Relaxed structures: Pnma PtSi(100) on P4/mmm MnIr(110)

2 cells of PtSi(100) on 3 of MnIr(110), with [010] along [001]; the film is strained by −0.2% and −2.4% in the plane and +1.5% along its normal. The learned potential PET-MAD placed the film on the substrate, for up to three pairs of terminations. DFT then relaxed up to 6 Å on each side of the interface, with the rest of the substrate held and the rest of the film rigid, and the same atoms of each slab alone.

The interface (18 Ir, 18 Mn, 20 Pt and 20 Si atoms), relaxed in r2SCAN+rVV10:
76
Lattice="3.5982 0 0 0 11.5754 0 0 0 38.4" pbc="T T F"
Ir 1.799 0 6.946
Mn 0 1.929 6.946
Ir 1.799 3.858 6.946
Mn 0 5.788 6.946
Ir 1.799 7.717 6.946
Mn 0 9.646 6.946
Mn 0 0 8.875
Ir 1.799 1.929 8.875
Mn 0 3.858 8.875
Ir 1.799 5.788 8.875
Mn 0 7.717 8.875
Ir 1.799 9.646 8.875
Ir 1.799 0 10.804
Mn 0 1.929 10.804
Ir 1.799 3.858 10.804
Mn 0 5.788 10.804
Ir 1.799 7.717 10.804
Mn 0 9.646 10.804
Ir 1.799 1.917 12.722
Mn 0 3.857 12.739
Ir 1.799 5.799 12.703
Mn 0 7.726 12.738
Ir 1.799 9.653 12.742
Mn 0 11.57 12.742
Mn 3.598 5.792 14.61
Mn 0 1.937 14.664
Ir 1.799 3.86 14.651
Ir 1.798 7.729 14.688
Mn 3.598 9.639 14.708
Ir 1.799 11.56 14.69
Ir 1.799 1.971 16.534
Ir 1.798 5.766 16.473
Mn 3.597 7.713 16.621
Mn 3.597 11.561 16.627
Ir 1.798 9.627 16.682
Mn 3.597 3.918 16.767
Si 1.796 6.983 18.361
Si 1.796 0.843 18.454
Pt 3.595 2.314 19.111
Pt 1.796 4.616 19.128
Pt 3.595 8.128 19.302
Pt 1.795 10.283 19.305
Si 3.595 5.826 20.149
Si 3.594 0.009 20.208
Si 1.792 2.944 20.898
Si 1.792 8.695 21.122
Pt 3.59 1.64 21.976
Pt 1.79 5.167 22.046
Pt 3.59 7.382 22.073
Pt 1.79 10.973 22.106
Si 3.59 3.885 23.003
Si 3.59 9.681 23.05
Si 1.791 1 23.886
Si 1.791 6.787 23.886
Pt 3.59 2.322 24.836
Pt 3.59 8.11 24.836
Pt 1.794 4.526 24.914
Pt 1.794 10.313 24.914
Si 3.595 0.058 25.859
Si 3.595 5.846 25.859
Si 1.803 2.991 26.77
Si 1.803 8.778 26.77
Pt 0.006 1.679 27.643
Pt 0.006 7.466 27.643
Pt 1.8 5.255 27.735
Pt 1.8 11.043 27.735
Si 3.597 3.931 28.767
Si 3.597 9.718 28.767
Si 1.789 0.996 29.648
Si 1.789 6.783 29.648
Pt 3.585 2.239 30.497
Pt 3.585 8.027 30.497
Pt 1.787 4.542 30.605
Pt 1.787 10.329 30.605
Si 3.589 0.036 31.431
Si 3.589 5.824 31.431

The strained slab of Pnma PtSi(100) alone (20 Pt and 20 Si atoms), relaxed in r2SCAN+rVV10:
40
Lattice="3.5982 0 0 0 11.5754 0 0 0 26.88" pbc="T T F"
Si 1.799 1.04 6.822
Si 1.8 6.826 6.821
Pt 0.001 2.338 7.654
Pt 0.001 8.124 7.651
Pt 1.8 4.657 7.869
Pt 1.799 10.445 7.869
Si 0 0.125 8.656
Si 0 5.913 8.657
Si 1.791 2.885 9.518
Si 1.791 8.672 9.516
Pt 3.587 1.562 10.587
Pt 3.587 7.351 10.586
Pt 1.786 5.135 10.701
Pt 1.787 10.922 10.701
Si 3.588 3.83 11.546
Si 3.588 9.618 11.546
Si 1.798 0.986 12.456
Si 1.798 6.774 12.456
Pt 3.597 2.308 13.405
Pt 3.597 8.096 13.405
Pt 1.801 4.512 13.484
Pt 1.801 10.3 13.484
Si 0.004 0.045 14.429
Si 0.004 5.832 14.429
Si 1.811 2.977 15.34
Si 1.811 8.764 15.34
Pt 0.013 1.665 16.212
Pt 0.013 7.452 16.212
Pt 1.807 5.241 16.305
Pt 1.807 11.029 16.305
Si 0.006 3.917 17.337
Si 0.006 9.705 17.337
Si 1.796 0.982 18.217
Si 1.796 6.77 18.217
Pt 3.593 2.225 19.067
Pt 3.593 8.013 19.067
Pt 1.795 4.528 19.175
Pt 1.795 10.316 19.175
Si 3.597 0.023 20
Si 3.597 5.81 20
